Relaxed structures from a DFT study of Al on Zr's site next to a vacancy of O in HfZrO4 (Pc)

They can include metastable forms and reference structures, such as a clean host or a free molecule. Learned potentials proposed many of the starting structures, and made any amorphous part.

A periodic cell (AlHf24O95Zr23, charge -1), relaxed in DD-r2SCAN (20.5% exact exchange):
143
Lattice="-5.2573 -10.0683 5.0593 -5.2122 5.0342 -10.1186 5.2723 -5.0342 -10.1186" pbc="T T T"
Zr -0.097 -1.181 -17.703
O -1.35 -4.853 -16.423
O -1.36 0.2 -16.434
O -0.664 -2.177 -15.889
Hf -2.393 -6.217 -15.179
Hf 0.221 -3.856 -15.164
Hf -2.407 -1.174 -15.174
O -3.739 -5.211 -13.914
O -1.142 -4.853 -13.909
O -3.784 -0.199 -13.92
O -1.163 0.196 -13.918
O -4.496 -7.91 -13.407
O -1.88 -7.201 -13.368
O 0.733 -2.857 -13.36
O -1.89 -2.156 -13.372
O -4.534 -2.93 -13.333
Zr -2.751 -8.886 -12.654
Zr -5.342 -6.161 -12.733
Zr -0.109 -6.216 -12.638
Zr -2.72 -3.85 -12.639
Zr 2.513 -3.829 -12.611
Zr -0.115 -1.154 -12.629
Zr -2.734 1.181 -12.646
O -4.003 -10.236 -11.375
O -1.382 -9.867 -11.363
O -3.983 -5.204 -11.38
O 1.254 -5.225 -11.365
O 3.873 -4.885 -11.377
O -1.362 -4.85 -11.366
O -4.001 -0.198 -11.378
O -1.372 0.187 -11.364
O -3.316 -7.873 -10.838
O -5.954 -7.174 -10.817
O -0.688 -7.214 -10.825
O 1.958 -2.861 -10.812
O -3.302 -2.84 -10.832
O -0.686 -2.194 -10.843
O -5.915 -2.149 -10.772
O -3.308 2.178 -10.828
Hf -5.049 -3.863 -10.164
Hf -2.432 -11.223 -10.114
Hf -5.06 -8.855 -10.126
Hf 0.194 -8.89 -10.099
Hf -2.426 -6.198 -10.116
Hf 2.823 -6.207 -10.106
Hf 0.218 -3.857 -10.116
Hf -2.398 -1.174 -10.109
Hf -5.04 1.152 -10.122
O -3.81 -5.223 -8.862
O -6.435 -4.84 -8.94
O 4.071 -4.849 -8.859
O -3.767 -0.177 -8.853
O -3.805 -10.243 -8.847
O -1.183 -9.877 -8.827
O 1.446 -5.203 -8.845
O -1.173 -4.843 -8.839
O -1.094 0.147 -8.842
O -6.407 0.182 -8.843
O 0.75 -2.806 -8.353
O -1.909 -12.227 -8.331
O -4.528 -7.901 -8.318
O 0.718 -7.895 -8.299
O -7.163 -7.181 -8.313
O -1.908 -7.203 -8.311
O 3.334 -7.195 -8.298
O -4.532 -2.879 -8.322
O -7.155 -2.161 -8.289
O -1.901 -2.171 -8.292
O -4.528 2.159 -8.308
Zr -0.138 -11.264 -7.576
Zr -2.764 -8.889 -7.571
Zr 2.488 -8.887 -7.564
Zr -5.387 -6.216 -7.604
Zr -0.147 -6.218 -7.557
Zr -8.001 -3.869 -7.608
Zr -2.759 -3.868 -7.574
Zr 2.495 -3.841 -7.582
Zr -5.367 -1.192 -7.585
Zr -2.751 1.186 -7.578
Zr -0.109 -1.182 -7.536
O -4.009 -10.252 -6.279
O 1.237 -10.277 -6.31
O -9.244 -5.226 -6.331
O -4.015 -5.22 -6.315
O 1.237 -5.207 -6.314
O -6.624 -4.853 -6.349
O -1.393 -4.859 -6.28
O -4.009 -0.181 -6.307
O -1.398 0.192 -6.303
O -1.382 -9.845 -6.239
O -0.713 -12.316 -5.859
O -3.332 -7.855 -5.818
O 1.934 -7.903 -5.751
O -5.922 -7.22 -5.753
O -8.553 -2.864 -5.786
O -3.325 -2.844 -5.774
O 1.883 -2.816 -5.8
O -5.934 -2.19 -5.77
O -0.704 -2.182 -5.763
O -3.328 2.198 -5.784
O -0.688 -7.224 -5.748
Hf 0.194 -13.937 -5.069
Hf -7.661 -6.218 -5.069
Hf -5.044 -3.876 -5.061
Hf -2.388 -11.205 -4.973
Hf 0.166 -8.964 -5.032
Hf -4.974 -8.876 -4.985
Hf -2.418 -6.273 -4.989
Hf 0.181 -3.885 -5.034
Hf -2.442 -1.165 -5.047
O -9.048 -5.24 -3.804
O -3.806 -5.221 -3.784
O -6.435 -4.851 -3.808
O -1.193 -4.917 -3.762
O -3.8 -0.173 -3.784
O -1.184 0.184 -3.792
O -3.537 -10.028 -3.743
O -7.155 -7.212 -3.261
O -4.536 -2.87 -3.252
O -1.916 -2.185 -3.262
O -1.895 -12.219 -3.235
O -4.521 -7.885 -3.175
O -1.942 -7.382 -3.222
O 0.686 -2.893 -3.242
Zr -0.185 -6.29 -2.497
Zr -5.387 -6.211 -2.514
Zr -2.771 -3.861 -2.509
Zr -0.146 -1.188 -2.533
Al -2.93 -8.761 -2.381
O -1.481 -9.788 -1.482
O -4.035 -10.194 -1.281
O -4.037 -5.207 -1.242
O -1.424 -4.863 -1.24
O -3.332 -7.877 -0.744
O -5.972 -7.201 -0.704
O -3.347 -2.846 -0.707
O -0.722 -2.203 -0.713
Hf -2.445 -11.171 -0.105
Hf -5.075 -8.885 -0.01
Hf -2.468 -6.218 0.016
O -3.833 -10.259 1.236
O -3.828 -5.207 1.271
O -4.543 -7.889 1.779

A periodic cell (AlHf24O95Zr23, charge +1), relaxed in r2SCAN:
143
Lattice="-5.2808 -10.1022 5.078 -5.2348 5.0511 -10.1561 5.2962 -5.0511 -10.1561" pbc="T T T"
Zr -0.096 -1.186 -17.753
O -1.359 0.193 -16.499
O -1.367 -4.883 -16.404
O -0.683 -2.205 -15.961
Hf 0.224 -3.908 -15.174
Hf -2.403 -1.173 -15.245
Hf -2.323 -6.246 -15.13
O -3.784 -0.191 -13.973
O -1.162 0.197 -13.974
O -3.754 -5.241 -13.938
O -1.097 -4.875 -13.808
O -4.446 -7.879 -13.423
O -4.553 -2.9 -13.419
O 0.737 -2.831 -13.431
O -1.915 -2.156 -13.428
O -1.585 -7.231 -13.314
Zr -2.711 -8.89 -12.68
Zr -5.379 -6.215 -12.671
Zr 2.476 -3.896 -12.705
Zr -2.769 -3.83 -12.672
Zr -0.122 -1.17 -12.697
Zr -2.758 1.175 -12.701
Al -0.514 -6.008 -12.33
O 1.033 -5.243 -11.566
O -3.994 -10.27 -11.421
O -1.362 -9.895 -11.4
O -4.053 -5.225 -11.379
O 3.814 -4.911 -11.407
O -4 -0.174 -11.411
O -1.379 0.205 -11.413
O -1.503 -4.857 -11.318
O -3.322 -7.899 -10.878
O -5.955 -7.241 -10.863
O -3.356 -2.821 -10.868
O -0.711 -2.199 -10.884
O -3.344 2.215 -10.881
O -0.698 -7.189 -10.843
O 1.929 -2.893 -10.848
O -5.968 -2.208 -10.85
Hf -5.063 -8.935 -10.168
Hf 2.802 -6.247 -10.162
Hf 0.18 -3.878 -10.161
Hf -2.422 -1.16 -10.154
Hf -2.434 -11.287 -10.143
Hf 0.186 -8.893 -10.144
Hf -2.487 -6.248 -10.069
Hf -5.076 -3.874 -10.128
Hf -5.044 1.17 -10.128
O -3.812 -10.282 -8.889
O -1.181 -9.905 -8.875
O 1.451 -5.231 -8.94
O -6.455 -4.869 -8.881
O 4.108 -4.869 -8.887
O -3.804 -0.18 -8.891
O -1.164 0.201 -8.882
O -3.821 -5.219 -8.847
O -1.179 -4.856 -8.834
O -6.439 0.192 -8.839
O -1.91 -12.291 -8.355
O -4.535 -7.93 -8.362
O 3.346 -7.234 -8.374
O -4.53 2.199 -8.374
O 0.727 -7.919 -8.341
O -7.193 -7.23 -8.348
O -1.92 -7.23 -8.303
O -4.555 -2.888 -8.305
O 0.726 -2.87 -8.349
O -7.186 -2.177 -8.32
O -1.923 -2.161 -8.339
Zr -0.136 -11.279 -7.605
Zr -2.764 -8.941 -7.595
Zr 2.505 -8.931 -7.578
Zr -5.419 -6.275 -7.639
Zr -0.141 -6.239 -7.597
Zr -8.055 -3.862 -7.607
Zr 2.498 -3.871 -7.633
Zr -2.751 -3.846 -7.584
Zr -5.389 -1.182 -7.595
Zr -0.129 -1.183 -7.61
Zr -2.766 1.198 -7.601
O 1.241 -5.236 -6.356
O -4.032 -0.175 -6.366
O -4.027 -10.295 -6.326
O 1.241 -10.298 -6.319
O -1.395 -9.931 -6.32
O -4.031 -5.294 -6.329
O -9.334 -5.226 -6.326
O -6.67 -4.887 -6.346
O -1.41 -4.867 -6.286
O -1.389 0.205 -6.331
O -0.708 -12.311 -5.79
O -3.33 -7.905 -5.779
O 1.909 -7.9 -5.79
O -5.98 -7.244 -5.797
O -0.727 -7.242 -5.757
O -3.394 -2.859 -5.761
O 1.924 -2.859 -5.801
O -5.946 -2.217 -5.781
O -0.715 -2.209 -5.81
O -3.355 2.217 -5.82
O -8.554 -2.863 -5.729
Hf -5.133 -3.97 -5.222
Hf -2.449 -11.303 -5.066
Hf -5.07 -8.917 -5.075
Hf 0.194 -8.947 -5.082
Hf -7.723 -6.245 -5.055
Hf 0.192 -3.877 -5.082
Hf -2.458 -1.162 -5.097
Hf 0.203 -13.963 -5.049
Hf -2.441 -6.223 -5.035
O -3.719 -0.083 -3.919
O -3.818 -10.269 -3.8
O -1.187 -9.91 -3.801
O -9.059 -5.212 -3.799
O -3.836 -4.908 -3.778
O -1.143 -4.884 -3.767
O -6.414 -4.829 -3.812
O -1.153 0.148 -3.8
O -1.907 -12.282 -3.263
O -4.532 -7.847 -3.305
O -7.185 -7.197 -3.258
O 0.673 -2.878 -3.273
O -2.056 -2.191 -3.282
O -1.965 -7.171 -3.218
Zr -2.779 -8.914 -2.525
Zr -0.11 -6.265 -2.512
Zr -5.407 -6.211 -2.502
Zr -0.166 -1.187 -2.525
Zr -2.604 -3.906 -2.416
O -4.051 -10.28 -1.254
O -1.429 -9.914 -1.251
O -4.011 -5.232 -1.242
O -1.364 -4.912 -1.192
O -3.417 -2.833 -0.796
O -0.789 -2.271 -0.774
O -3.364 -7.915 -0.701
O -5.981 -7.234 -0.72
Hf -2.472 -11.277 -0.001
Hf -5.104 -8.935 0.015
Hf -2.473 -6.261 0.047
O -3.836 -10.291 1.275
O -3.842 -5.223 1.281
O -4.572 -7.926 1.827

A periodic cell (AlHf24O95Zr23, net moment 1 μB), relaxed in r2SCAN:
143
Lattice="-5.2808 -10.1022 5.078 -5.2348 5.0511 -10.1561 5.2962 -5.0511 -10.1561" pbc="T T T"
Zr -0.095 -1.182 -17.772
O -1.361 -4.863 -16.483
O -1.358 0.221 -16.49
O -0.678 -2.184 -15.952
Hf -2.406 -6.239 -15.239
Hf 0.212 -3.869 -15.23
Hf -2.402 -1.151 -15.232
O -3.805 -5.247 -13.968
O -1.167 -4.866 -13.961
O -3.793 -0.195 -13.972
O -1.16 0.192 -13.97
O -4.526 -7.961 -13.429
O -1.907 -7.224 -13.416
O -4.555 -2.94 -13.404
O 0.728 -2.873 -13.422
O -1.908 -2.167 -13.429
Zr -2.751 -8.932 -12.695
Zr -5.337 -6.239 -12.702
Zr -0.121 -6.245 -12.689
Zr -2.733 -3.867 -12.687
Zr 2.514 -3.869 -12.692
Zr -0.122 -1.168 -12.677
Zr -2.742 1.191 -12.69
O -4.016 -10.28 -11.403
O -1.392 -9.903 -11.378
O -4.002 -5.226 -11.407
O 1.255 -5.244 -11.412
O -1.377 -4.872 -11.404
O 3.889 -4.877 -11.415
O -4.024 -0.196 -11.417
O -1.381 0.185 -11.404
O -3.336 -7.891 -10.88
O -5.964 -7.195 -10.859
O -0.691 -7.244 -10.859
O 1.944 -2.868 -10.881
O -3.318 -2.845 -10.881
O -0.697 -2.214 -10.892
O -3.323 2.192 -10.869
O -5.945 -2.164 -10.82
Hf -5.064 -8.9 -10.154
Hf -5.065 -3.864 -10.193
Hf 0.205 -3.882 -10.166
Hf -5.057 1.162 -10.161
Hf -2.439 -11.271 -10.131
Hf 0.196 -8.923 -10.127
Hf -2.43 -6.228 -10.145
Hf 2.839 -6.224 -10.15
Hf -2.405 -1.176 -10.149
O -6.462 -4.854 -8.984
O -3.812 -10.276 -8.868
O -3.821 -5.244 -8.888
O 1.457 -5.212 -8.883
O -1.171 -4.854 -8.872
O 4.089 -4.855 -8.89
O -3.772 -0.175 -8.886
O -1.071 0.135 -8.873
O -6.428 0.186 -8.877
O -1.173 -9.911 -8.821
O -7.191 -7.207 -8.36
O -4.555 -2.888 -8.358
O 0.772 -2.794 -8.42
O -1.922 -12.263 -8.323
O -4.538 -7.932 -8.344
O 0.724 -7.923 -8.32
O -1.909 -7.228 -8.339
O 3.348 -7.21 -8.334
O -7.191 -2.166 -8.321
O -1.913 -2.185 -8.325
O -4.551 2.167 -8.336
Zr -0.126 -11.307 -7.582
Zr -2.764 -8.915 -7.58
Zr 2.519 -8.925 -7.622
Zr -5.409 -6.24 -7.635
Zr -0.136 -6.226 -7.599
Zr -8.036 -3.882 -7.639
Zr -2.773 -3.884 -7.599
Zr 2.51 -3.843 -7.619
Zr -5.389 -1.195 -7.613
Zr -0.121 -1.205 -7.55
Zr -2.761 1.192 -7.603
O -9.287 -5.245 -6.355
O -6.657 -4.869 -6.369
O -4.03 -10.305 -6.289
O 1.256 -10.288 -6.336
O -4.037 -5.238 -6.331
O 1.253 -5.213 -6.341
O -1.397 -4.868 -6.301
O -4.034 -0.181 -6.33
O -1.411 0.19 -6.321
O -1.382 -9.875 -6.176
O -0.705 -12.317 -5.806
O -3.341 -7.872 -5.839
O 1.931 -7.909 -5.779
O -5.946 -7.251 -5.774
O -0.681 -7.226 -5.776
O -8.604 -2.863 -5.806
O -3.349 -2.85 -5.794
O 1.892 -2.807 -5.835
O -5.969 -2.199 -5.787
O -0.713 -2.196 -5.78
O -3.343 2.204 -5.79
Hf 0.198 -13.993 -5.087
Hf 0.242 -8.903 -5.089
Hf -7.69 -6.241 -5.09
Hf -5.07 -3.889 -5.079
Hf 0.186 -3.899 -5.052
Hf -2.461 -1.172 -5.07
Hf -2.462 -11.301 -5.042
Hf -4.985 -8.902 -4.996
Hf -2.433 -6.282 -5.006
O -3.466 -10.019 -3.786
O -9.085 -5.261 -3.819
O -3.819 -5.241 -3.793
O -6.461 -4.866 -3.812
O -1.193 -4.925 -3.775
O -3.834 -0.188 -3.808
O -1.197 0.189 -3.809
O -1.894 -12.228 -3.265
O -7.187 -7.237 -3.273
O -4.568 -2.886 -3.26
O 0.687 -2.898 -3.26
O -1.936 -2.183 -3.269
O -4.545 -7.915 -3.18
O -1.946 -7.407 -3.244
Zr -0.188 -6.299 -2.506
Zr -5.41 -6.231 -2.516
Zr -2.786 -3.869 -2.514
Zr -0.148 -1.19 -2.546
Al -2.949 -8.783 -2.395
O -1.482 -9.835 -1.521
O -4.053 -10.22 -1.303
O -4.059 -5.225 -1.238
O -1.432 -4.879 -1.242
O -3.346 -7.905 -0.744
O -6.001 -7.23 -0.693
O -3.362 -2.855 -0.696
O -0.726 -2.205 -0.717
Hf -2.462 -11.196 -0.114
Hf -5.1 -8.917 -0.014
Hf -2.479 -6.242 0.011
O -3.849 -10.294 1.23
O -3.836 -5.232 1.277
O -4.577 -7.922 1.798

A periodic cell (AlHf24O95Zr23, charge -1), relaxed in r2SCAN:
143
Lattice="-5.2808 -10.1022 5.078 -5.2348 5.0511 -10.1561 5.2962 -5.0511 -10.1561" pbc="T T T"
Zr -0.095 -1.184 -17.772
O -1.359 -4.868 -16.481
O -1.368 0.203 -16.491
O -0.667 -2.187 -15.947
Hf -2.402 -6.239 -15.239
Hf 0.223 -3.868 -15.222
Hf -2.415 -1.177 -15.233
O -3.755 -5.235 -13.966
O -1.144 -4.867 -13.961
O -3.796 -0.203 -13.971
O -1.163 0.199 -13.968
O -4.521 -7.942 -13.456
O -1.893 -7.224 -13.418
O -4.562 -2.947 -13.382
O 0.732 -2.869 -13.411
O -1.903 -2.161 -13.422
Zr -5.361 -6.185 -12.781
Zr -2.761 -8.917 -12.704
Zr -0.109 -6.238 -12.688
Zr -2.732 -3.864 -12.69
Zr 2.525 -3.842 -12.66
Zr -0.115 -1.158 -12.677
Zr -2.744 1.185 -12.695
O -4.024 -10.271 -11.413
O -1.392 -9.9 -11.401
O -4.003 -5.223 -11.418
O 1.256 -5.245 -11.404
O -1.371 -4.866 -11.406
O 3.888 -4.901 -11.416
O -4.022 -0.199 -11.417
O -1.382 0.188 -11.402
O -3.331 -7.896 -10.876
O -5.98 -7.2 -10.853
O -0.691 -7.241 -10.862
O 1.968 -2.87 -10.851
O -3.317 -2.847 -10.871
O -0.689 -2.205 -10.882
O -3.323 2.189 -10.866
O -5.943 -2.16 -10.811
Hf -2.441 -11.26 -10.153
Hf -5.081 -8.885 -10.165
Hf -2.435 -6.22 -10.156
Hf -5.07 -3.875 -10.205
Hf 0.221 -3.872 -10.158
Hf -5.06 1.156 -10.161
Hf 0.196 -8.92 -10.137
Hf 2.838 -6.228 -10.147
Hf -2.407 -1.179 -10.149
O -6.459 -4.855 -8.975
O -3.817 -10.281 -8.879
O -1.183 -9.907 -8.857
O -3.822 -5.243 -8.894
O 1.458 -5.222 -8.878
O -1.173 -4.856 -8.871
O 4.094 -4.862 -8.891
O -3.777 -0.18 -8.884
O -1.089 0.147 -8.873
O -6.428 0.184 -8.874
O -1.921 -12.265 -8.36
O -4.556 -2.891 -8.355
O 0.752 -2.815 -8.389
O -4.55 -7.93 -8.349
O 0.717 -7.924 -8.329
O -7.198 -7.204 -8.345
O -1.92 -7.225 -8.343
O 3.346 -7.217 -8.329
O -7.19 -2.166 -8.32
O -1.914 -2.178 -8.323
O -4.551 2.164 -8.339
Zr -0.137 -11.303 -7.606
Zr -2.774 -8.919 -7.599
Zr 2.502 -8.917 -7.595
Zr -5.41 -6.237 -7.636
Zr -0.146 -6.239 -7.587
Zr -8.035 -3.884 -7.64
Zr -2.771 -3.883 -7.604
Zr 2.508 -3.853 -7.614
Zr -5.389 -1.196 -7.615
Zr -0.111 -1.192 -7.562
Zr -2.761 1.19 -7.608
O -9.287 -5.245 -6.353
O -6.656 -4.869 -6.37
O -4.031 -10.288 -6.298
O 1.241 -10.312 -6.331
O -1.39 -9.876 -6.252
O -4.037 -5.237 -6.336
O 1.241 -5.223 -6.335
O -1.402 -4.874 -6.298
O -4.031 -0.182 -6.327
O -1.408 0.193 -6.322
O -0.713 -12.357 -5.875
O -3.345 -7.878 -5.838
O 1.944 -7.927 -5.769
O -5.947 -7.247 -5.772
O -0.689 -7.248 -5.767
O -8.591 -2.871 -5.806
O -3.341 -2.85 -5.793
O 1.89 -2.82 -5.821
O -5.96 -2.2 -5.789
O -0.708 -2.193 -5.781
O -3.342 2.209 -5.802
Hf 0.197 -13.984 -5.092
Hf 0.17 -8.992 -5.057
Hf -7.693 -6.24 -5.092
Hf -5.066 -3.889 -5.082
Hf 0.183 -3.899 -5.055
Hf -2.454 -1.168 -5.067
Hf -2.402 -11.244 -4.993
Hf -4.993 -8.906 -5.005
Hf -2.426 -6.295 -5.007
O -3.532 -10.049 -3.761
O -9.083 -5.262 -3.819
O -3.818 -5.241 -3.798
O -6.459 -4.865 -3.822
O -1.193 -4.93 -3.775
O -3.814 -0.176 -3.797
O -1.185 0.187 -3.806
O -7.189 -7.235 -3.274
O -4.56 -2.882 -3.265
O 0.685 -2.905 -3.256
O -1.929 -2.189 -3.274
O -1.906 -12.255 -3.246
O -4.543 -7.912 -3.187
O -1.952 -7.405 -3.235
Zr -0.185 -6.313 -2.509
Zr -5.409 -6.23 -2.526
Zr -2.782 -3.874 -2.52
Zr -0.146 -1.192 -2.546
Al -2.941 -8.79 -2.391
O -1.489 -9.82 -1.489
O -4.054 -10.225 -1.289
O -4.059 -5.225 -1.243
O -1.434 -4.878 -1.24
O -3.347 -7.9 -0.746
O -5.999 -7.228 -0.704
O -3.362 -2.853 -0.706
O -0.725 -2.214 -0.714
Hf -2.453 -11.208 -0.111
Hf -5.098 -8.916 -0.013
Hf -2.478 -6.239 0.014
O -3.846 -10.297 1.237
O -3.839 -5.227 1.277
O -4.567 -7.919 1.785
